Relaxed surfaces of Hg3Se2S (Cc)

Miller indices refer to the conventional cell with roughly a = 7.6 Å, b = 13.1 Å, c = 7.6 Å, beta = 109.5°. A slab's termination, or an adsorbate's site, needn't be the most stable one. Unless it was free, the lattice is the bulk crystal's, which may come from another functional.

A (010) slab with H added as an adsorbate (1 H, 12 Hg, 4 S and 8 Se atoms), relaxed in RPBE with the first 16 atoms held:
25
Lattice="7.6635 0 0 -2.5532 7.2304 0 0 0 25.2952" pbc="T T F"
Se 3.763 2.638 5.74
Se -1.305 6.3 5.691
Hg 6.083 3.756 6.373
Hg 3.582 0.079 6.482
Hg 2.643 3.53 8.028
Hg 5.119 7.082 7.964
Se 0.034 2.606 8.154
S 2.598 6.216 8.171
S 3.807 2.648 10.302
Hg 6.303 3.525 10.327
Se -1.297 6.265 10.335
Hg 1.28 7.227 10.261
Hg 2.566 3.528 12.461
Se 2.528 6.268 12.514
Se -0.028 2.652 12.565
Hg 5.121 7.143 12.618
Hg -1.375 4.054 14.324
Hg 0.768 7.087 14.262
Se 3.935 2.554 14.829
S -1.497 6.43 15.042
Hg 2.637 3.247 16.88
Se 1.311 3.774 18.936
Hg 2.323 5.988 19.394
S 5.726 0.921 19.857
H 6.939 0.458 20.251

A (010) slab with H added as an adsorbate (1 H, 12 Hg, 4 S and 8 Se atoms), relaxed in RPBE with the first 16 atoms held:
25
Lattice="7.6635 0 0 -2.5532 7.2304 0 0 0 25.2952" pbc="T T F"
Se 2.528 6.292 5.637
S -0.008 2.625 5.769
Hg 2.202 3.751 6.326
Hg 7.39 0.163 6.383
Hg -1.222 3.567 7.855
Hg 1.286 7.086 7.912
S -1.244 6.225 8.04
Se 3.867 2.613 8.084
Se -0.028 2.652 10.23
Hg 5.121 7.143 10.177
Hg 2.566 3.528 10.335
Se 2.528 6.268 10.281
S 3.807 2.648 12.493
Hg 6.303 3.525 12.468
Se -1.297 6.265 12.461
Hg 1.28 7.227 12.534
S 2.746 6.138 14.448
Se 0.119 2.583 14.65
Hg 2.814 3.344 14.788
Hg -2.312 7.049 14.858
H 2.132 6.524 15.592
Hg 6.323 3.698 16.501
Se 3.722 3.163 17.302
Se -1.79 6.241 17.378
Hg 2.418 0.968 17.594

A (010) slab (12 Hg, 4 S and 8 Se atoms), relaxed in RPBE with the first 16 atoms held:
24
Lattice="7.6635 0 0 -2.5532 7.2304 0 0 0 25.2952" pbc="T T F"
Se 2.528 6.292 5.637
S -0.008 2.625 5.769
Hg 2.202 3.751 6.326
Hg 7.39 0.163 6.383
Hg -1.222 3.567 7.855
Hg 1.286 7.086 7.912
S -1.244 6.225 8.04
Se 3.867 2.613 8.084
Se -0.028 2.652 10.23
Hg 5.121 7.143 10.177
Hg 2.566 3.528 10.335
Se 2.528 6.268 10.281
S 3.807 2.648 12.493
Hg 6.303 3.525 12.468
Se -1.297 6.265 12.461
Hg 1.28 7.227 12.534
Se 0.038 2.627 14.649
S 2.61 6.228 14.625
Hg 2.65 3.54 14.761
Hg 5.129 7.107 14.827
Hg 3.604 0.098 16.314
Hg 6.084 3.79 16.433
Se 3.771 2.659 17.057
Se -1.291 6.331 17.104

A (13-3) slab (30 Hg, 10 S and 20 Se atoms), relaxed in r2SCAN+rVV10 with the first 12 atoms held:
60
Lattice="12.8535 0 0 4.2845 12.1214 0 0 0 22.8798" pbc="T T F"
Hg 3.691 0.667 11.404
Hg 7.997 0.774 11.354
Se 10.168 5.244 11.433
Se 14.415 5.285 11.417
Hg 3.801 6.709 11.443
Hg 7.974 6.73 11.403
S 5.857 11.347 11.418
Se 14.434 11.331 11.414
Hg 12.34 0.711 11.526
S 5.889 5.242 11.45
Hg 12.269 6.872 11.455
Se 10.168 11.293 11.454
Se 5.874 5.144 6.918
Se 10.201 5.262 6.901
Se 10.203 11.305 6.896
Se 14.381 11.306 6.902
S 14.385 5.326 7.033
S 5.871 11.296 7.049
Hg 3.712 0.311 7.649
Hg 3.713 6.358 7.644
Hg 12.308 0.294 7.664
Hg 8.004 0.5 7.742
Hg 8 6.437 7.652
Hg 12.309 6.505 7.774
Hg 10.137 3.84 9.099
Hg 1.559 3.86 9.072
Hg 10.233 9.926 9.126
Hg 14.396 9.886 9.109
Hg 5.903 3.9 9.243
Hg 5.84 9.963 9.192
Se 3.728 2.322 9.311
S 8.013 2.381 9.346
Se 3.723 8.354 9.325
Se 8.018 8.407 9.331
Se 12.291 2.282 9.35
S 12.3 8.403 9.375
Se 3.693 2.313 13.52
S 12.32 2.311 13.539
Se 8.04 2.357 13.509
Se 3.737 8.383 13.524
Se 7.979 8.364 13.53
S 12.298 8.42 13.511
Hg 1.521 3.886 13.72
Hg 5.845 3.862 13.698
Hg 14.406 9.919 13.718
Hg 5.862 10.027 13.652
Hg 10.262 3.843 13.761
Hg 10.168 9.834 13.787
Hg 12.323 6.544 15.124
Hg 3.792 0.324 15.195
Hg 7.965 0.36 15.15
Hg 12.271 0.424 15.167
Hg 3.754 6.395 15.199
Hg 7.989 6.359 15.203
S 5.863 5.23 15.815
S 10.177 11.294 15.84
Se 5.863 11.31 15.94
Se 14.412 5.246 15.967
Se 10.207 5.261 15.964
Se 14.421 11.295 15.955

A (010) slab (12 Hg, 4 S and 8 Se atoms), relaxed in r2SCAN+rVV10 with the first 8 atoms held:
24
Lattice="7.4202 0 0 -2.4695 6.9961 0 0 0 24.9618" pbc="T T F"
Hg 2.461 3.515 11.374
S 2.457 6.068 11.413
Hg 4.883 6.888 11.446
Se -0.017 2.557 11.463
Hg 1.25 6.909 13.499
Se 3.682 2.568 13.551
Se -1.263 6.066 13.625
Hg 6.195 3.411 13.677
Se -0.033 2.606 6.917
Se 2.397 6.056 6.962
Hg 7.109 0.144 7.675
Hg 2.218 3.585 7.781
Hg 6.223 3.319 9.158
Hg 1.352 6.916 9.209
S 3.773 2.507 9.389
Se -1.172 5.999 9.358
S 0.044 2.523 15.726
Se 2.539 6.003 15.65
Hg 2.509 3.319 15.851
Hg -2.398 6.956 15.933
Hg 3.365 0.129 17.313
Hg 5.881 3.676 17.295
S -1.249 6.052 17.984
Se 3.663 2.587 18.097

A (101) slab (30 Hg, 10 S and 20 Se atoms), relaxed in r2SCAN+rVV10 with the first 12 atoms held:
60
Lattice="12.1141 0 0 0 12.8574 0 0 0 22.8433" pbc="T T F"
S 4.528 1.04 11.427
Se 10.576 1.09 11.417
Hg 5.998 3.125 11.417
Hg 12.055 3.303 11.417
Se 4.519 5.339 11.417
S 10.585 5.389 11.427
Hg 6.049 7.502 11.355
Se 10.592 9.606 11.42
Se 4.535 9.68 11.42
Hg 12.106 11.784 11.355
Hg 0.021 7.429 11.488
Hg 6.078 11.857 11.488
Se 4.432 1.069 6.926
Se 10.489 5.36 6.926
Se 4.518 9.605 6.891
Se 10.575 9.681 6.891
S 10.643 1.028 6.999
S 4.586 5.401 6.999
Hg 5.641 3.241 7.64
Hg 11.698 3.188 7.64
Hg 5.76 7.483 7.725
Hg 11.762 7.495 7.674
Hg 5.705 11.791 7.674
Hg 11.817 11.803 7.725
Hg 9.204 1.082 9.054
Hg 3.147 5.347 9.054
Hg 9.175 9.552 9.105
Hg 3.118 9.734 9.105
Hg 3.145 1.017 9.226
Hg 9.202 5.411 9.226
Se 1.585 3.205 9.312
Se 7.642 3.224 9.312
S 7.66 7.487 9.331
S 1.603 11.799 9.331
Se 1.614 7.516 9.351
Se 7.671 11.771 9.351
Se 1.583 3.221 13.528
Se 7.64 3.208 13.528
S 1.589 7.482 13.531
Se 7.685 7.528 13.472
Se 1.628 11.758 13.472
S 7.647 11.804 13.531
Hg 9.157 1.025 13.741
Hg 3.183 1.073 13.667
Hg 3.1 5.404 13.741
Hg 9.24 5.355 13.667
Hg 3.125 9.547 13.734
Hg 9.182 9.739 13.734
Hg 5.723 7.437 15.142
Hg 11.802 7.542 15.145
Hg 5.745 11.745 15.145
Hg 11.78 11.849 15.142
Hg 11.697 3.148 15.2
Hg 5.64 3.281 15.2
S 10.559 1.04 15.84
S 4.502 5.389 15.84
Se 4.519 1.055 15.923
Se 10.576 5.374 15.923
Se 4.52 9.606 15.953
Se 10.577 9.68 15.953

A (021) slab (36 Hg, 12 S and 24 Se atoms), relaxed in r2SCAN+rVV10 with the first 28 atoms held:
72
Lattice="9.5819 0 0 -1.9215 14.7156 0 0 0 28.341" pbc="T T F"
Hg 6.467 0.835 11.514
Hg 5.506 8.193 11.514
Se -0.302 4.971 11.804
Se -1.263 12.329 11.804
Hg 0.778 2.613 12.386
Hg -0.183 9.971 12.386
Se 3.554 6.72 12.566
Se 2.593 14.078 12.566
Se 8.366 1.121 13.348
Hg 4.515 4.346 13.279
Se 7.405 8.479 13.348
Hg 3.554 11.704 13.279
Hg 8.262 6.056 14.011
Hg 7.301 13.414 14.011
S 2.615 2.857 14.142
S 1.655 10.214 14.142
Hg 3.506 0.526 14.722
Hg 2.545 7.884 14.722
S 6.404 4.597 14.978
S 5.444 11.954 14.978
Hg 7.34 2.272 15.508
Hg 6.379 9.629 15.508
Se 0.648 6.352 15.769
Se -0.313 13.709 15.769
Hg 1.674 3.95 16.247
Hg 0.713 11.308 16.247
Se 5.447 0.729 16.537
Se 4.486 8.087 16.537
Se 5.352 2.272 7.198
Se 7.161 10.748 7.476
Se 7.453 3.333 7.651
Se 2.362 5.429 8.284
Hg 3.404 14.593 8.32
Se 1.463 12.927 8.37
Hg 4.576 6.397 8.686
Hg -0.727 9.607 8.788
Hg 8.956 1.705 8.99
Hg 3.474 3.086 9.084
S 6.669 7.14 9.421
S 5.602 14.355 9.506
Hg 6.765 11.996 9.65
Hg 2.627 11.111 9.704
S 1.599 1.599 10.089
Hg 7.247 4.699 10.123
S 1.019 8.973 10.268
Hg 1.658 6.363 10.691
Hg 0.581 13.948 10.774
Se 5.307 3.176 11.067
Se 4.705 10.692 11.08
Hg 5.284 5.427 17.024
Hg 4.513 13.058 17.01
Se 9.144 2.677 17.425
Se 8.244 9.925 17.431
Hg 0.926 0.535 17.816
Hg -0.421 7.469 17.886
Se 2.733 11.342 18.105
Se 3.329 4.43 18.331
Hg 4.345 2.053 18.674
Hg 3.168 8.441 18.69
S 6.629 13.198 18.664
S 7.448 5.635 18.768
Hg 1.587 13.251 19.133
Hg 6.479 10.743 19.278
Hg 7.336 0.118 19.837
S 2.482 0.506 19.824
Hg 6.311 7.308 19.93
S 1.14 8.027 19.964
Hg 8.34 3.361 20.128
Hg 1.249 5.74 20.574
Se 6.141 2.042 20.751
Se 5.091 9.243 20.801
Se 0.954 3.478 21.391

A (10-1) slab (24 Hg, 8 S and 16 Se atoms), relaxed in r2SCAN+rVV10 with the first 18 atoms held:
48
Lattice="8.5706 0 0 0 12.8574 0 0 0 26.3339" pbc="T T F"
Se 4.219 7.519 11.648
Se 8.505 11.768 11.648
Se 4.222 3.177 11.663
Se 8.507 3.251 11.663
S 8.515 7.468 11.656
S 4.229 11.818 11.656
Hg 8.504 9.554 13.127
Hg 4.219 9.732 13.127
Hg 4.29 1.001 13.207
Hg 8.442 1.073 13.178
Hg 0.004 5.428 13.207
Hg 4.157 5.356 13.178
S 6.372 1.04 14.685
Se 2.076 1.09 14.677
Se 6.362 5.339 14.677
S 2.086 5.389 14.685
Se 2.079 9.606 14.692
Se 6.364 9.68 14.692
Hg 4.199 1.078 8.37
Hg 8.486 5.341 8.382
Hg 8.508 9.703 8.39
Se 6.638 1.084 8.475
Se 2.352 5.35 8.474
Se 6.066 9.627 8.531
Se 2.38 9.677 8.53
S 1.873 1.054 8.596
S 6.162 5.378 8.596
Hg 2.062 3.185 10.071
Hg 6.355 3.245 10.074
Hg 2.065 7.498 10.117
Hg 6.383 7.469 10.139
Hg 6.308 11.804 10.132
Hg 2.131 11.83 10.156
Hg 6.384 3.113 16.174
Hg 2.02 3.26 16.185
Hg 1.548 7.296 16.218
Hg 6.862 7.421 16.221
Hg 1.951 11.742 16.222
Hg 6.416 11.808 16.255
S 4.217 7.471 17.109
Se 8.486 3.625 17.826
S 8.487 11.701 17.816
Se 4.212 2.86 17.85
Hg 4.198 9.683 17.903
Se 4.198 12.11 17.861
Hg 8.508 1.177 17.973
Hg 4.249 5.284 17.957
Se 8.528 7.878 18.052

A (22-1) slab (24 Hg, 8 S and 16 Se atoms), relaxed in r2SCAN+rVV10 with the first 18 atoms held:
48
Lattice="7.4225 0 0 1.2403 14.1563 0 0 0 26.383" pbc="T T F"
Hg 5.314 6.681 10.959
S 5.278 9.207 11.331
Hg 2.869 10.038 11.461
Se 2.805 12.661 11.871
Hg 7.704 13.471 12.01
Se 6.503 1.955 12.38
Hg 3.988 2.773 12.537
Se 3.998 5.415 12.891
Hg 1.477 6.269 12.961
Se 1.503 8.884 13.422
Hg 6.43 9.824 13.536
S 6.462 12.344 13.946
Hg 4.08 13.271 14.135
S 2.804 1.641 14.507
Hg 0.394 2.472 14.637
Se 7.752 5.095 15.047
Hg 5.229 5.905 15.186
Se 5.269 8.545 15.556
Se 4.765 9.365 7.044
Hg 3.512 11.423 7.428
S 2.749 13.663 7.574
S 6.536 2.554 8.091
Se 4.298 6.097 8.538
Hg 6.627 0.136 8.56
Hg 4.404 3.564 8.938
Hg 6.421 9.717 8.892
Se 1.541 9.58 9.176
Hg 2.09 7.071 9.341
Hg 4.088 13.761 9.727
Se 6.445 12.608 9.817
Hg 7.636 3.284 10.225
Se 2.685 2.216 10.338
S 7.758 5.768 10.755
Hg 2.651 9.154 15.776
Se 2.741 11.93 16.028
Hg 7.61 12.756 16.196
Se 6.419 1.302 16.585
Hg 3.809 2.082 16.766
S 3.743 4.745 16.998
Hg 1.255 5.975 17.379
Hg 6.863 9.469 17.392
Hg 4.33 12.797 17.832
S 1.626 8.344 17.928
Hg 0.727 2.004 18.355
Hg 5.623 4.642 18.388
Se 6.641 11.798 18.475
Se 2.982 1.008 19.018
Se 7.8 4.44 19.464

A (20-1) slab (18 Hg, 6 S and 12 Se atoms), relaxed in r2SCAN+rVV10 with the first 15 atoms held:
36
Lattice="9.5819 0 0 0.9556 9.5341 0 0 0 26.9562" pbc="T T F"
S 4.966 3.091 11.173
Se 2.134 6.216 11.182
Se 8.797 9.429 11.17
Hg 6.823 1.959 12.508
Hg 4.128 5.084 12.55
Hg 1.107 8.224 12.58
Se 2.116 0.444 12.996
Se 8.792 3.669 13.009
S 5.965 6.799 12.999
Hg 5.023 8.76 14.334
Hg 1.106 2.448 14.406
Hg 7.864 5.766 14.376
Se 5.966 1.014 14.835
Se 3.047 4.227 14.823
S 9.754 7.423 14.826
S 1.303 8.449 7.642
Hg 9.261 6.958 8.416
Se 5.244 9.102 9.126
S 1.412 2.654 9.196
Hg 9.477 0.792 9.397
Se 7.618 5.409 9.364
Hg 3.124 7.757 9.359
Hg 9.725 4.269 10.586
Hg 6.666 7.569 10.643
Hg 3.162 1.462 10.714
Hg 5.317 3.388 15.713
Hg 2.304 6.526 15.93
Hg 8.854 9.498 16.28
S 0.497 1.25 16.613
Se 7.238 4.683 16.834
Se 3.969 8.31 16.792
Hg 5.962 6.85 17.199
Hg 0.671 3.329 17.672
Se 7.716 8.615 18.533
Hg 9.442 6.904 18.614
Se 1.732 5.319 18.669

A (20-1) slab (30 Hg, 10 S and 20 Se atoms), relaxed in r2SCAN+rVV10 with the first 15 atoms held:
60
Lattice="9.5819 0 0 0.9556 9.5341 0 0 0 34.2624" pbc="T T F"
Se 5.966 1.014 14.835
Se 3.047 4.227 14.823
S 9.754 7.423 14.826
Hg 4.94 3.023 16.233
Hg 2.03 6.291 16.161
Hg 8.916 9.416 16.203
Se 6.904 4.777 16.649
S 0.216 1.597 16.653
Se 3.998 8.002 16.662
Hg 2.115 0.565 18.029
Hg 8.856 3.558 17.987
Hg 5.895 6.78 18.06
S 4.005 2.222 18.479
Se 1.173 5.346 18.489
Se 7.836 8.559 18.476
S 0.952 8.713 7.598
Hg 9.202 7.026 8.512
Hg 3.054 8.449 8.647
S 1.314 2.589 9.335
Se 5.361 9.039 9.274
Se 7.702 5.302 9.397
Hg 9.235 1.055 10.007
Hg 3.278 1.571 10.692
Hg 6.371 7.134 10.742
Hg 9.954 4.518 10.785
S 5.117 3.244 10.991
Se 2.262 6.358 10.967
Se 8.559 9.268 11.325
Hg 3.949 4.921 12.419
Hg 6.672 2.032 12.473
Hg 1.09 8.088 12.522
Se 2.109 0.429 12.901
Se 8.815 3.613 13.039
S 5.853 6.699 13.146
Hg 7.906 5.739 14.279
Hg 4.992 8.814 14.253
Hg 1.168 2.386 14.364
Hg 5.859 1.06 19.769
Hg 3.234 4.286 19.758
Hg 9.579 7.218 19.95
Se 2.081 8.973 20.224
Se 7.808 2.816 20.35
S 5.073 5.922 20.42
Hg 9.438 1.229 21.593
Hg 3.93 7.812 21.697
Hg 7.044 4.918 21.795
Se 1.919 3.318 22.016
Se 4.841 0.23 22.101
S 8.782 6.669 22.312
Hg 4.193 2.695 22.968
Hg 1.396 5.579 23.201
Hg 7.65 8.853 23.646
S 9.019 0.332 23.944
Se 6.188 3.763 24.168
Se 2.965 7.412 24.153
Hg 4.997 5.983 24.565
Hg 9.273 2.455 24.903
Se 0.732 4.434 25.936
Hg 8.471 6.056 25.857
Se 6.717 7.75 25.885

A (021) slab (36 Hg, 12 S and 24 Se atoms), relaxed in r2SCAN+rVV10 with the first 30 atoms held:
72
Lattice="9.5819 0 0 -1.9215 14.7156 0 0 0 28.341" pbc="T T F"
Hg 7.34 2.272 11.542
Hg 6.379 9.629 11.542
Se 0.648 6.352 11.804
Se -0.313 13.709 11.804
Hg 1.674 3.95 12.281
Hg 0.713 11.308 12.281
Se 5.447 0.729 12.572
Se 4.486 8.087 12.572
Hg 5.566 5.728 13.154
Hg 4.605 13.086 13.154
Se -0.279 2.478 13.333
Se -1.239 9.835 13.333
Hg 0.682 0.104 14.047
Hg -0.279 7.462 14.047
Se 3.572 4.237 14.116
Se 2.612 11.595 14.116
Hg 4.429 1.814 14.779
Hg 3.468 9.172 14.779
S 7.404 5.972 14.91
S 6.443 13.33 14.91
Hg 8.294 3.642 15.49
Hg 7.333 10.999 15.49
S 2.572 0.355 15.746
S 1.611 7.712 15.746
Hg 2.546 5.387 16.276
Hg 1.585 12.745 16.276
Se 6.397 2.109 16.537
Se 5.437 9.467 16.537
Hg 6.462 7.066 17.015
Hg 5.501 14.424 17.015
Se 6.276 3.804 7.196
Se -1.359 12.133 7.437
Se 8.421 4.767 7.658
Hg 6.168 1.408 8.207
Se 3.244 6.735 8.337
Se 2.447 14.277 8.353
Hg 5.441 7.783 8.647
Hg 0.402 11.044 8.712
Hg 0.333 3.077 8.95
Hg 4.483 4.524 9.26
Se 7.634 8.62 9.346
Se 8.426 0.964 9.483
Hg 3.841 12.689 9.679
Hg 7.768 13.236 9.674
S 2.579 2.949 10.038
Hg 8.185 6.106 10.125
S 2.095 10.409 10.242
Hg 2.542 7.829 10.697
Hg 3.454 0.594 10.764
S 6.343 4.58 11.042
S 5.696 12.06 11.049
Se 0.495 4.06 17.444
Se -0.417 11.306 17.444
Hg 1.929 1.954 17.621
Hg 0.612 8.892 17.73
Se 3.69 12.717 18.075
Se 4.374 5.947 18.205
Hg 5.241 3.559 18.558
Se -1.887 14.528 18.692
Se 8.541 6.926 18.817
Hg 4.189 9.842 18.757
Hg 2.593 14.675 19.065
Hg 7.345 12.022 19.351
S 3.486 1.948 19.689
Hg 8.232 1.532 19.78
S 2.095 9.35 19.89
Hg 7.307 8.677 19.976
Hg 2.227 7.041 20.417
Hg -0.313 4.48 20.539
S 7.079 3.403 20.601
S 6.036 10.501 20.737
Se 2.013 4.788 21.323

A (010) slab (18 Hg, 6 S and 12 Se atoms), relaxed in r2SCAN+rVV10:
36
Lattice="7.4202 0 0 -2.4695 6.9961 0 0 0 31.4251" pbc="T T F"
Se 3.729 2.524 6.904
S -1.156 5.992 6.961
Hg 5.931 3.638 7.748
Hg 3.426 0.076 7.764
Hg 4.938 6.933 8.828
Hg 2.526 3.384 9.047
Se 0.058 2.492 9.473
Se 2.556 6.006 9.491
S 3.703 2.559 11.346
Se -1.252 6.066 11.291
Hg 3.64 0.04 11.69
Hg 6.064 3.458 11.678
Hg 2.487 3.491 13.371
Hg 4.968 6.819 13.505
S 2.512 6.039 13.577
Se 0.037 2.504 13.661
Se 3.68 2.577 15.645
Hg 1.236 6.926 15.612
Hg 6.18 3.428 15.813
Se -1.265 6.075 15.78
S 0.037 2.541 17.849
Se 2.513 6.002 17.764
Hg 2.492 3.321 17.92
Hg -2.458 6.989 18.054
Hg 6.115 3.538 19.735
Hg 1.12 6.956 19.747
Se 3.693 2.568 20.134
S -1.242 6.057 20.079
Se 0.081 2.508 21.934
Se 2.534 5.991 21.952
Hg -2.419 6.882 22.378
Hg 2.463 3.435 22.597
Hg 3.456 0.14 23.677
Hg 5.901 3.574 23.661
S 3.789 2.494 24.464
Se -1.216 6.022 24.521

A (111) slab (18 Hg, 6 S and 12 Se atoms), relaxed in r2SCAN+rVV10 with the first 14 atoms held:
36
Lattice="7.4225 0 0 2.4791 11.0596 0 0 0 26.3597" pbc="T T F"
Se 8.37 5.391 11.135
Se 5.834 10.892 11.159
Hg 5.846 5.922 11.763
Hg 0.859 0.408 11.912
Se 4.615 3.696 12.506
S 2.187 9.254 12.499
Hg 7.199 9.788 13.149
Hg 2.095 4.19 13.205
Se 5.886 7.581 13.849
S 0.891 2.041 13.875
Hg 3.37 8.132 14.474
Hg 5.931 2.674 14.577
Se 4.656 0.414 15.201
Se 2.121 5.915 15.224
Se 4.8 10.994 6.938
Hg 2.791 9.836 7.691
Se 8.325 8.296 8.243
S 3.41 3.142 8.379
Hg 6.251 9.833 8.663
Hg 4.094 5.281 8.993
Hg 1.224 3.214 9.61
Se 7.057 1.234 9.669
S 4.726 7.351 9.875
Hg 4.679 2.012 10.43
Hg 2.163 7.795 10.484
Hg 2.197 1.079 15.841
Hg 7.023 6.463 15.98
Se 2.995 9.978 16.423
S 5.978 4.241 16.611
Hg 3.503 4.303 16.764
Hg 4.966 8.933 17.424
Hg 7.886 10.417 17.82
S 7.034 8.032 18.047
Se 2.335 2.454 18.117
Hg 7.261 2.389 18.337
Se 5.348 1.271 19.429

A (31-1) slab (30 Hg, 10 S and 20 Se atoms), relaxed in r2SCAN+rVV10 with the first 24 atoms held:
60
Lattice="9.5819 0 0 -3.8379 14.3397 0 0 0 26.2997" pbc="T T F"
Se 7.841 0.482 11.126
Hg 4.128 5.851 11.139
S 5.965 7.624 11.137
Hg 2.062 12.995 11.177
Hg 6.823 2.818 11.894
Se -0.79 4.6 11.943
Hg 5.023 9.861 11.928
Se -2.66 11.717 11.957
Hg -1.718 6.976 12.731
S 0.172 8.694 12.744
Se 2.116 1.479 12.752
Hg -3.686 14.016 12.797
Hg 1.106 3.775 13.606
Se 3.047 5.602 13.555
Hg -0.666 10.971 13.568
S 1.172 12.744 13.566
Hg 2.03 7.938 14.323
Hg 4.068 0.641 14.357
Se 5.966 2.498 14.386
Se 3.998 9.721 14.372
Hg 4.94 4.796 15.226
Se 6.904 6.599 15.181
Hg 3.071 12.096 15.16
S 4.961 13.814 15.173
Se 7.065 1.572 6.919
Se 8.035 5.551 7.643
S 6.072 12.89 7.783
Hg 5.358 0.364 8.157
S 1.241 2.617 8.44
Hg 6.486 3.721 8.452
Se -0.681 9.57 8.452
Hg 9.062 0.874 8.686
Hg 4.408 11.703 8.88
Hg 7.365 7.545 9.078
Se 2.334 6.564 9.329
Hg -1.869 11.637 9.361
Hg 0.371 4.799 9.467
Se -0.068 13.754 9.765
Hg 2.709 1.972 10.259
Hg 0.867 8.441 10.284
S 4.913 3.496 10.352
Se 2.881 10.567 10.414
S -0.153 3.813 15.894
Se -1.686 10.554 16.022
Hg 7.924 1.705 16.113
Hg 5.712 8.692 16.239
Hg -2.389 13.002 16.158
Se 2.797 0.799 16.772
Se 1.293 7.528 16.885
Hg 1.933 3.927 16.953
Hg 0.748 10.049 17.057
Hg -0.966 6.421 17.336
Hg 1.079 14.027 17.582
S 4.115 4.325 17.749
Se 2.394 11.858 17.76
Hg 4.324 6.67 18.256
S 4.622 8.978 18.406
Se 7.141 1.067 18.536
Hg 7.023 3.497 18.896
Se 7.202 5.886 19.377
